Relaxed point defects in Cd5S12Li12Hg (C2)

Each is one defect in a periodic cell, named by the atoms that it adds and removes. Nearby atoms may have rearranged, and its site needn't be the most stable one. Unless it was free, the lattice is the bulk crystal's, which may come from another functional.

Li in place of one S atom (Cd40Hg8Li97S95, charge +3), relaxed in r2SCAN+rVV10:
240
Lattice="0 -11.5415 0 11.4465 -5.7708 0.1035 -0.2532 0 35.2342" pbc="T T T"
S 1.444 -10.12 1.429
S 1.407 -4.347 1.446
S 4.263 -12.982 1.528
S 7.175 -10.112 1.524
S 9.97 -12.966 1.561
S 4.278 -7.233 1.552
S 10.013 -7.18 1.595
S 7.11 -4.297 1.554
Cd -0.02 -8.685 2.765
Cd 2.828 -11.515 2.944
Cd 2.838 -5.728 2.912
Cd 0.003 -2.904 2.886
Cd 8.55 -11.542 3.048
Cd 5.767 -8.671 2.957
Cd 8.502 -5.762 2.969
Cd 5.641 -2.894 3.016
S 4.281 -10.106 4.516
S 1.304 -7.219 4.527
S 1.428 -1.466 4.489
S 9.985 -15.804 4.631
S 7.051 -12.955 4.552
S 9.949 -10.031 4.567
S 7.118 -7.188 4.577
S 4.215 -4.362 4.56
Cd 3.338 -8.142 5.621
Cd 10.894 -6.327 5.698
Li 11.293 -14.318 5.94
Cd -0.042 -5.549 5.988
Cd 2.836 -2.879 6.049
Cd 8.322 -14.42 6.074
Cd 5.641 -11.543 6.087
Cd 8.393 -8.746 6.079
Cd 5.746 -5.68 6.051
S 10.098 -13.122 7.588
S 1.394 -4.315 7.628
S 4.163 -12.929 7.655
S 7.116 -10.187 7.69
S 9.885 -7.277 7.717
S 4.285 -7.18 7.667
S 7.062 -4.308 7.712
Li 5.723 -8.686 8.933
Li 2.81 -5.713 8.927
Li 5.603 -14.395 8.97
Li 8.573 -11.621 8.968
Li 11.369 -8.721 9.004
Li 8.438 -5.799 8.972
Li -0.001 -5.749 9.049
Li 8.467 -14.492 9.145
Li 5.687 -11.55 9.124
Li 2.772 -2.894 9.097
Li 2.909 -11.674 9.18
Li 8.479 -8.746 9.165
Li 5.662 -5.74 9.156
Li 11.214 -14.273 9.337
Li 3.047 -8.412 9.274
Li 11.109 -6.04 9.341
S 9.947 -15.894 10.439
S 7.094 -13.003 10.397
S 4.196 -10.1 10.382
S 9.954 -10.145 10.418
S 1.368 -7.238 10.368
S 7.071 -7.234 10.405
S 4.197 -4.325 10.393
S 1.329 -1.429 10.365
Li 8.482 -14.422 11.933
Li 5.648 -11.561 11.898
Li 8.497 -11.558 11.878
Li -0.077 -11.538 11.917
Li 2.764 -11.544 11.919
Li -0.08 -8.686 11.924
Li 2.762 -8.68 11.945
Li 5.64 -8.66 11.866
Li 8.498 -8.672 11.918
Li 11.346 -8.685 11.919
Li 2.781 -5.77 11.851
Li 5.627 -5.775 11.904
Li 8.479 -5.803 11.898
Li 2.776 -2.895 11.881
Li 5.637 -2.902 11.857
Li 11.348 -11.545 11.957
S 4.201 -12.99 13.205
S 1.34 -10.111 13.236
S 7.06 -10.111 13.218
S 4.196 -7.225 13.209
S 1.335 -4.338 13.175
S 7.062 -4.341 13.224
S 9.925 -12.998 13.263
S 9.922 -7.229 13.253
Li -0.037 -2.858 14.644
Li 8.543 -14.484 14.733
Li 5.688 -14.394 14.69
Li 5.692 -11.589 14.7
Li 2.837 -11.518 14.719
Li 8.546 -11.509 14.716
Li 2.837 -8.697 14.726
Li 8.545 -8.709 14.724
Li -0.04 -8.617 14.703
Li 5.691 -8.626 14.69
Li -0.036 -5.817 14.656
Li 5.688 -5.821 14.706
Li 2.826 -5.732 14.67
Li 8.543 -5.74 14.719
Li 2.826 -2.94 14.677
Li -0.042 -0.064 14.694
S 7.156 -12.993 15.928
S 4.313 -10.107 15.927
S 1.438 -7.204 15.897
S 7.156 -7.226 15.929
S 4.298 -4.335 15.905
S 1.435 -1.47 15.892
S 10.007 -15.885 15.964
S 10.012 -10.108 15.954
Hg 5.648 -12.995 17.72
Hg 2.796 -10.107 17.712
Hg 8.502 -10.107 17.744
Hg -0.073 -7.204 17.686
Hg 5.647 -7.226 17.72
Hg 2.788 -4.335 17.695
Hg -0.075 -1.467 17.683
Hg 8.502 -15.883 17.755
S 4.037 -12.983 19.404
S 1.172 -10.098 19.382
S 6.898 -10.098 19.433
S 4.036 -7.216 19.404
S 1.173 -4.328 19.377
S 6.894 -4.328 19.439
S 9.756 -12.983 19.464
S 9.756 -7.213 19.463
Li 5.508 -14.373 20.733
Li 5.51 -11.591 20.719
Li 2.647 -11.49 20.707
Li 2.648 -8.706 20.697
Li 8.372 -8.707 20.749
Li 5.51 -8.605 20.732
Li 5.508 -5.823 20.721
Li 2.648 -5.72 20.704
Li 2.648 -2.936 20.693
Li 8.37 -14.478 20.75
Li 11.232 -14.374 20.787
Li 11.232 -11.59 20.777
Li 8.371 -11.488 20.76
Li 11.232 -8.605 20.787
Li 11.232 -5.821 20.775
Li 8.369 -5.718 20.763
S 7.001 -12.983 22.129
S 4.14 -10.099 22.101
S 1.279 -7.213 22.076
S 7.001 -7.214 22.129
S 4.139 -4.328 22.101
S 1.279 -1.444 22.076
S 9.863 -15.869 22.156
S 9.864 -10.098 22.156
Li 5.569 -14.431 23.547
Li 8.432 -14.421 23.532
Li -0.153 -11.537 23.454
Li 2.708 -11.546 23.522
Li 5.57 -11.537 23.505
Li -0.154 -8.659 23.497
Li 2.708 -8.651 23.479
Li 5.569 -8.66 23.548
Li 8.431 -8.651 23.532
Li -0.153 -5.766 23.455
Li 2.708 -5.774 23.521
Li 5.569 -5.766 23.504
Li -0.154 -2.889 23.497
Li 2.708 -2.881 23.478
Li 8.431 -11.545 23.575
Li 8.431 -5.774 23.575
S 4.13 -12.984 24.92
S 1.268 -10.099 24.894
S 6.991 -10.098 24.946
S 4.13 -7.214 24.92
S 1.268 -4.328 24.894
S 6.992 -4.327 24.946
S 9.853 -12.983 24.973
S 9.853 -7.213 24.972
Li -0.172 -11.542 26.189
Li 5.552 -11.543 26.241
Li 2.691 -8.658 26.215
Li -0.171 -5.771 26.189
Li 5.552 -5.772 26.239
Li 2.691 -2.887 26.214
Li 8.413 -14.427 26.267
Li 8.413 -8.657 26.266
Li 5.551 -14.427 26.412
Li 2.688 -11.542 26.386
Li 8.412 -11.541 26.439
Li -0.173 -8.656 26.361
Li 5.55 -8.657 26.413
Li 2.688 -5.772 26.386
Li 8.412 -5.769 26.439
Li -0.173 -2.885 26.36
S 1.248 -7.216 27.648
S 1.245 -1.443 27.646
S 9.831 -15.868 27.726
S 6.97 -12.984 27.698
S 4.108 -10.1 27.673
S 9.833 -10.098 27.724
S 6.97 -7.214 27.697
S 4.109 -4.329 27.671
Cd -0.197 -11.54 29.181
Cd 5.527 -11.541 29.233
Cd 2.668 -8.654 29.209
Cd -0.201 -5.775 29.179
Cd 5.524 -5.774 29.23
Cd 2.665 -2.884 29.203
Cd 8.385 -14.425 29.26
Cd 8.392 -8.651 29.257
S 4.082 -12.986 30.742
S 1.222 -10.1 30.718
S 1.222 -4.334 30.71
S 9.8 -12.981 30.799
S 6.945 -10.094 30.764
S 4.088 -7.217 30.751
S 9.802 -7.207 30.799
S 6.94 -4.33 30.767
Cd -0.221 -2.889 32.147
Cd 2.646 -11.536 32.186
Cd 8.353 -11.537 32.241
Cd -0.228 -8.661 32.156
Cd 5.516 -8.652 32.22
Cd 2.64 -5.769 32.185
Cd 8.352 -5.769 32.244
Cd 5.494 -2.892 32.214
S 4.074 -10.104 33.741
S 1.195 -7.22 33.711
S 1.195 -1.448 33.703
S 9.766 -15.861 33.8
S 6.903 -12.98 33.763
S 9.773 -10.084 33.787
S 6.916 -7.206 33.792
S 4.057 -4.338 33.75
Cd 8.309 -14.425 35.224
Cd 5.469 -11.551 35.222
Cd 11.17 -11.561 35.223
Cd 2.644 -8.639 35.153
Cd 8.356 -8.637 35.242
Cd 5.459 -5.778 35.228
Cd 11.182 -5.788 35.221
Cd 2.619 -2.874 35.169

Li in place of one S atom (Cd40Hg8Li97S95, charge -1), relaxed in r2SCAN+rVV10:
240
Lattice="0 -11.5415 0 11.4465 -5.7708 0.1035 -0.2532 0 35.2342" pbc="T T T"
Cd 0.532 -11.208 0.036
Cd 2.506 -9.239 0.088
Cd 5.556 -5.94 0.141
Cd 2.892 -2.818 0.108
Cd 8.426 -14.482 0.19
Cd 5.711 -11.498 0.157
Cd 11.423 -11.461 0.196
Cd 8.723 -8.508 0.174
S 4.066 -7.518 1.445
S 10.243 -6.967 1.499
S 7.293 -10.099 1.57
S 6.952 -4.381 1.616
S 1.45 -4.314 1.569
S 10.191 -13.239 1.651
S 4.087 -12.744 1.653
Cd 5.53 -14.318 3.04
Cd 8.691 -11.655 3.04
Cd 5.685 -8.717 3.011
Cd 2.839 -5.915 3.001
Cd 8.615 -5.734 3.027
Cd -0.007 -2.777 2.995
Cd 2.445 -11.126 3.055
Cd 0.517 -9.202 3.071
S 7.134 -13.006 4.515
S 9.99 -10.075 4.538
S 7.139 -7.224 4.476
S 4.249 -4.399 4.502
S 9.963 -15.86 4.604
S 4.321 -10.124 4.586
S 1.354 -7.215 4.554
S 1.439 -1.475 4.575
Cd 5.73 -11.566 6.046
Cd 8.522 -8.656 6.035
Cd 2.85 -8.643 5.985
Cd 5.726 -5.792 6.01
Cd 2.84 -2.951 6.021
Cd 8.539 -14.425 6.064
Cd 11.394 -11.5 6.091
Cd 11.387 -5.788 6.066
S 4.258 -13.007 7.626
S 1.376 -10.096 7.585
S 4.259 -7.2 7.628
S 1.371 -4.333 7.639
S 9.945 -12.965 7.681
S 7.12 -10.097 7.665
S 9.941 -7.228 7.676
S 7.09 -4.332 7.656
Li 2.8 -11.542 8.827
Li -0.064 -8.651 8.809
Li 8.524 -11.533 8.932
Li 5.665 -8.653 8.88
Li 11.376 -8.649 8.941
Li 2.803 -5.774 8.864
Li 8.517 -5.772 8.907
Li 5.659 -2.891 8.899
Li -0.063 -11.533 8.974
Li 5.658 -11.546 9.042
Li 2.794 -8.66 9
Li 5.655 -5.768 9.046
Li 2.799 -2.881 9.025
Li 8.518 -14.421 9.068
Li 11.378 -11.542 9.106
Li 8.523 -8.654 9.075
S 9.938 -15.863 10.434
S 7.078 -12.98 10.422
S 4.219 -10.094 10.382
S 1.357 -7.212 10.363
S 7.079 -7.208 10.422
S 4.217 -4.322 10.4
S 1.354 -1.433 10.36
S 9.94 -10.094 10.455
Li 2.775 -11.535 11.734
Li 2.774 -5.767 11.746
Li -0.085 -2.878 11.72
Li 5.636 -14.421 11.777
Li 8.5 -14.417 11.833
Li 11.36 -14.423 11.815
Li 5.636 -11.528 11.806
Li 8.498 -11.537 11.805
Li 5.636 -8.651 11.768
Li 2.777 -8.646 11.774
Li 8.498 -8.643 11.837
Li -0.083 -5.76 11.759
Li 5.638 -5.76 11.809
Li 8.499 -5.764 11.795
Li 2.773 -2.872 11.782
Li 11.36 -17.299 11.851
S 4.199 -12.973 13.205
S 1.339 -10.089 13.175
S 7.06 -10.089 13.234
S 4.2 -7.205 13.205
S 1.339 -4.317 13.182
S 7.063 -4.318 13.234
S 9.924 -12.976 13.259
S 9.924 -7.201 13.258
Li 8.548 -14.462 14.648
Li 5.687 -14.366 14.61
Li 5.684 -11.577 14.621
Li 2.824 -11.48 14.579
Li 8.548 -11.481 14.637
Li 2.823 -8.692 14.592
Li 8.547 -8.691 14.647
Li -0.035 -8.596 14.554
Li 5.686 -8.595 14.609
Li -0.038 -5.806 14.571
Li 5.686 -5.806 14.62
Li 2.825 -5.711 14.584
Li 8.549 -5.71 14.636
Li 2.824 -2.92 14.596
Li -0.036 -2.824 14.558
Li -0.037 -0.034 14.566
S 7.155 -12.972 15.925
S 4.292 -10.087 15.897
S 1.431 -7.202 15.872
S 7.155 -7.201 15.924
S 4.294 -4.316 15.899
S 1.431 -1.429 15.872
S 10.018 -15.857 15.95
S 10.017 -10.086 15.95
Hg 2.738 -10.104 17.639
Hg -0.124 -7.22 17.615
Hg 2.739 -4.333 17.64
Hg -0.124 -1.447 17.614
Hg 5.601 -12.988 17.667
Hg 8.463 -10.103 17.693
Hg 5.601 -7.219 17.667
Hg 8.464 -4.333 17.693
S 4.062 -12.999 19.425
S 1.2 -10.113 19.399
S 4.062 -7.228 19.425
S 1.2 -4.342 19.399
S 9.784 -12.999 19.476
S 6.923 -10.114 19.451
S 9.784 -7.228 19.476
S 6.924 -4.342 19.45
Li 8.391 -14.488 20.743
Li 5.53 -14.395 20.725
Li 5.529 -11.602 20.718
Li 2.668 -11.509 20.698
Li 2.668 -8.717 20.691
Li 8.391 -8.717 20.743
Li 5.53 -8.624 20.725
Li 5.53 -5.831 20.717
Li 2.669 -5.739 20.698
Li 2.668 -2.946 20.691
Li 11.253 -14.395 20.776
Li 11.253 -11.602 20.768
Li 8.391 -11.51 20.75
Li 11.253 -8.624 20.775
Li 11.253 -5.831 20.769
Li 8.392 -5.739 20.751
S 7.013 -12.998 22.145
S 4.15 -10.113 22.118
S 1.29 -7.228 22.092
S 7.013 -7.228 22.144
S 4.151 -4.342 22.118
S 1.289 -1.457 22.092
S 9.875 -15.883 22.17
S 9.874 -10.113 22.17
Li 2.711 -11.558 23.542
Li 5.573 -11.553 23.528
Li -0.148 -8.672 23.516
Li 2.712 -8.669 23.504
Li -0.148 -5.782 23.475
Li 2.713 -5.789 23.54
Li 5.575 -5.783 23.529
Li -0.151 -2.901 23.513
Li 2.713 -2.897 23.502
Li -0.149 -0.011 23.478
Li 8.437 -14.438 23.555
Li 8.435 -11.557 23.592
Li 5.573 -8.673 23.566
Li 8.436 -8.667 23.555
Li 8.435 -5.786 23.593
Li 5.574 -2.902 23.567
S 4.128 -12.998 24.933
S 1.268 -10.114 24.909
S 4.13 -7.23 24.933
S 1.269 -4.343 24.904
S 9.856 -12.997 24.984
S 6.991 -10.111 24.958
S 9.851 -7.225 24.984
S 6.993 -4.342 24.958
Li -0.173 -5.782 26.238
Li -0.177 -0.013 26.244
Li 8.411 -14.438 26.316
Li 5.545 -11.553 26.292
Li 2.688 -8.673 26.272
Li 8.404 -8.664 26.319
Li 5.549 -5.785 26.294
Li 2.685 -2.901 26.266
Li 2.685 -11.554 26.434
Li -0.176 -8.671 26.405
Li 2.684 -5.789 26.425
Li -0.177 -2.895 26.394
Li 5.544 -2.9 26.45
Li 8.408 -11.55 26.476
Li 5.547 -8.669 26.457
Li 8.406 -5.781 26.485
S 6.962 -12.994 27.701
S 4.107 -10.11 27.699
S 9.825 -10.101 27.732
S 1.245 -7.232 27.669
S 6.96 -7.223 27.724
S 4.103 -4.347 27.684
S 1.24 -1.458 27.666
S 9.826 -15.881 27.751
Cd 8.349 -14.449 29.322
Cd 5.534 -11.552 29.31
Cd 11.231 -11.555 29.339
Cd 2.669 -8.665 29.297
Cd 8.393 -8.658 29.335
Cd 5.497 -5.793 29.315
Cd 2.657 -2.907 29.278
Cd -0.199 -0.015 29.262
S 1.204 -4.357 30.738
S 4.103 -13.024 30.765
S 9.739 -12.958 30.804
S 1.236 -10.133 30.766
S 6.948 -10.103 30.808
S 4.062 -7.213 30.82
S 6.917 -4.344 30.813
S 9.788 -7.207 30.851
Cd 11.191 -14.415 32.258
Cd 2.679 -11.591 32.305
Cd 5.533 -8.64 32.334
Cd 2.597 -5.767 32.332
Cd 8.314 -11.558 32.387
Cd 11.2 -8.697 32.356
Cd 8.344 -5.759 32.369
Cd 5.475 -2.923 32.351
S 1.209 -1.513 33.718
S 4.112 -10.127 33.756
S 1.121 -7.223 33.78
S 9.74 -15.807 33.851
S 6.858 -12.989 33.871
S 9.74 -10.097 33.868
S 6.922 -7.198 33.87
S 4.029 -4.349 33.851
Li 11.078 -14.347 35.175

Li in place of one S atom (Cd40Hg8Li97S95, charge +2, atomic moments summing to 0.3 μB), relaxed in r2SCAN+rVV10:
240
Lattice="0 -11.5415 0 11.4465 -5.7708 0.1035 -0.2532 0 35.2342" pbc="T T T"
S 4.264 -12.984 1.518
S 1.442 -10.116 1.469
S 7.147 -10.092 1.547
S 1.406 -4.345 1.505
S 9.97 -12.963 1.558
S 4.27 -7.223 1.552
S 10.009 -7.183 1.592
S 7.138 -4.312 1.569
Cd 11.42 -14.43 2.941
Cd 2.841 -11.529 2.99
Cd 8.541 -11.538 3.041
Cd 11.42 -8.654 3.04
Cd 5.731 -8.642 3.002
Cd 2.831 -5.768 2.98
Cd 8.548 -5.763 3.034
Cd 5.649 -2.896 3.009
S 7.061 -12.961 4.542
S 4.278 -10.091 4.533
S 1.413 -1.465 4.506
S 9.998 -15.804 4.646
S 9.938 -10.053 4.568
S 1.322 -7.232 4.562
S 7.12 -7.188 4.573
S 4.222 -4.35 4.552
Cd 2.999 -8.537 5.97
Cd 11.241 -6.002 6.012
Cd 8.342 -14.43 6.075
Li 11.386 -14.414 6.092
Cd 5.656 -11.538 6.084
Cd 11.394 -11.351 6.098
Cd 8.451 -8.693 6.084
Cd 5.694 -5.733 6.056
Cd 2.834 -2.879 6.054
S 10.065 -13.101 7.609
S 1.388 -4.32 7.634
S 4.187 -12.944 7.655
S 7.121 -10.158 7.681
S 9.914 -7.261 7.713
S 4.269 -7.195 7.664
S 7.062 -4.328 7.701
Li 5.704 -8.676 8.927
Li 2.81 -5.733 8.922
Li 2.841 -11.599 9.043
Li 8.561 -11.607 8.952
Li 11.368 -8.704 8.999
Li -0.022 -5.772 9.041
Li 8.461 -5.801 8.963
Li 5.619 -2.867 8.952
Li 8.488 -14.48 9.126
Li 5.676 -11.549 9.105
Li 5.656 -5.756 9.141
Li 2.784 -2.882 9.085
Li 11.309 -14.369 9.214
Li 8.492 -8.726 9.153
Li 2.96 -8.486 9.174
Li 11.185 -5.957 9.252
S 9.952 -15.888 10.442
S 7.093 -13.001 10.403
S 4.189 -10.102 10.373
S 9.951 -10.139 10.43
S 1.36 -7.242 10.37
S 7.075 -7.232 10.417
S 4.201 -4.326 10.4
S 1.338 -1.42 10.355
Li 5.635 -8.663 11.839
Li 2.78 -5.776 11.826
Li 5.64 -2.9 11.836
Li 8.491 -14.425 11.908
Li 5.643 -11.557 11.871
Li 8.497 -11.559 11.859
Li -0.078 -11.54 11.868
Li 2.769 -11.546 11.858
Li 11.351 -11.548 11.934
Li -0.084 -8.678 11.866
Li 2.767 -8.674 11.892
Li 8.499 -8.671 11.902
Li 11.352 -8.678 11.892
Li 5.631 -5.776 11.885
Li 8.489 -5.799 11.874
Li 2.776 -2.889 11.856
S 4.202 -12.989 13.205
S 1.342 -10.11 13.218
S 7.06 -10.112 13.223
S 4.199 -7.226 13.211
S 1.338 -4.337 13.177
S 7.066 -4.34 13.231
S 9.926 -12.998 13.267
S 9.927 -7.228 13.258
Li -0.033 -5.821 14.634
Li 2.828 -5.732 14.648
Li -0.034 -2.855 14.622
Li 8.549 -14.485 14.712
Li 5.69 -14.392 14.669
Li 5.692 -11.593 14.679
Li 2.835 -11.512 14.677
Li 8.549 -11.509 14.696
Li 2.834 -8.703 14.686
Li 8.549 -8.712 14.704
Li -0.035 -8.619 14.662
Li 5.691 -8.624 14.669
Li 5.691 -5.824 14.685
Li 8.55 -5.739 14.699
Li 2.829 -2.94 14.655
Li -0.036 -0.062 14.656
S 7.159 -12.995 15.929
S 4.31 -10.108 15.919
S 1.44 -7.211 15.892
S 7.16 -7.227 15.93
S 4.301 -4.335 15.904
S 1.438 -1.464 15.888
S 10.016 -15.885 15.963
S 10.017 -10.108 15.955
Hg 8.488 -15.882 17.738
Hg 5.629 -12.995 17.704
Hg 2.774 -10.107 17.691
Hg 8.487 -10.108 17.73
Hg -0.091 -7.211 17.665
Hg 5.629 -7.226 17.705
Hg 2.77 -4.334 17.681
Hg -0.092 -1.461 17.663
S 4.037 -12.983 19.402
S 1.174 -10.097 19.378
S 6.899 -10.097 19.431
S 4.037 -7.214 19.402
S 1.174 -4.327 19.375
S 6.896 -4.327 19.434
S 9.758 -12.983 19.46
S 9.758 -7.212 19.458
Li 8.37 -14.476 20.74
Li 5.508 -14.374 20.723
Li 5.509 -11.59 20.71
Li 2.647 -11.49 20.697
Li 2.647 -8.704 20.686
Li 8.371 -8.705 20.738
Li 5.509 -8.605 20.722
Li 5.508 -5.82 20.711
Li 2.647 -5.72 20.694
Li 2.648 -2.934 20.683
Li 11.232 -14.375 20.776
Li 11.232 -11.589 20.766
Li 8.37 -11.489 20.75
Li 11.232 -8.605 20.776
Li 11.232 -5.819 20.764
Li 8.37 -5.719 20.751
S 7 -12.983 22.123
S 4.139 -10.098 22.096
S 1.277 -7.212 22.071
S 7 -7.213 22.124
S 4.138 -4.328 22.096
S 1.277 -1.443 22.071
S 9.862 -15.869 22.15
S 9.862 -10.098 22.15
Li -0.155 -11.536 23.449
Li 5.568 -14.43 23.542
Li 8.43 -14.421 23.528
Li 2.706 -11.545 23.516
Li 5.568 -11.536 23.501
Li -0.155 -8.659 23.492
Li 2.706 -8.651 23.475
Li 5.568 -8.659 23.542
Li 8.43 -8.65 23.527
Li -0.155 -5.765 23.45
Li 2.706 -5.774 23.516
Li 5.568 -5.765 23.5
Li -0.155 -2.888 23.491
Li 2.706 -2.881 23.474
Li 8.429 -11.544 23.569
Li 8.429 -5.773 23.57
S 4.128 -12.983 24.912
S 1.267 -10.098 24.886
S 6.99 -10.098 24.938
S 4.128 -7.213 24.912
S 1.267 -4.327 24.886
S 6.99 -4.326 24.938
S 9.852 -12.983 24.965
S 9.852 -7.211 24.965
Li -0.173 -11.541 26.191
Li 5.551 -11.542 26.243
Li 2.69 -8.657 26.217
Li -0.172 -5.771 26.191
Li 5.551 -5.771 26.241
Li 2.69 -2.886 26.215
Li 8.412 -14.426 26.269
Li 8.412 -8.656 26.268
Li 5.55 -14.426 26.411
Li 2.688 -11.542 26.385
Li 8.411 -11.54 26.438
Li -0.174 -8.655 26.359
Li 5.55 -8.656 26.411
Li 2.688 -5.771 26.385
Li 8.411 -5.769 26.438
Li -0.173 -2.884 26.358
S 1.247 -7.215 27.639
S 1.245 -1.443 27.638
S 9.83 -15.867 27.717
S 6.969 -12.983 27.691
S 4.108 -10.099 27.664
S 9.832 -10.097 27.715
S 6.969 -7.213 27.688
S 4.108 -4.328 27.663
Cd -0.195 -11.536 29.193
Cd 5.526 -11.541 29.245
Cd 2.663 -8.657 29.22
Cd -0.197 -5.771 29.192
Cd 5.527 -5.769 29.242
Cd 2.664 -2.885 29.216
Cd 8.385 -14.425 29.273
Cd 8.388 -8.652 29.267
S 4.078 -12.986 30.746
S 1.219 -10.096 30.728
S 4.081 -7.213 30.747
S 1.221 -4.327 30.718
S 9.799 -12.979 30.802
S 6.948 -10.095 30.772
S 9.799 -7.207 30.801
S 6.942 -4.326 30.777
Cd 2.638 -11.539 32.209
Cd -0.228 -8.654 32.178
Cd 5.506 -8.65 32.241
Cd 2.638 -5.768 32.213
Cd -0.226 -2.885 32.174
Cd 5.494 -2.887 32.237
Cd 8.356 -11.538 32.268
Cd 8.356 -5.764 32.266
S 1.188 -7.223 33.724
S 1.19 -1.443 33.722
S 9.777 -15.86 33.805
S 6.904 -12.982 33.776
S 4.055 -10.1 33.751
S 9.771 -10.083 33.805
S 6.916 -7.201 33.795
S 4.062 -4.33 33.764
Cd 8.313 -14.428 35.248
Cd 5.47 -11.541 35.244
Cd 2.63 -8.645 35.192
Cd 2.601 -2.893 35.211
Cd 11.186 -11.541 35.271
Cd 8.339 -8.642 35.276
Cd 5.466 -5.771 35.262
Cd 11.189 -5.775 35.264
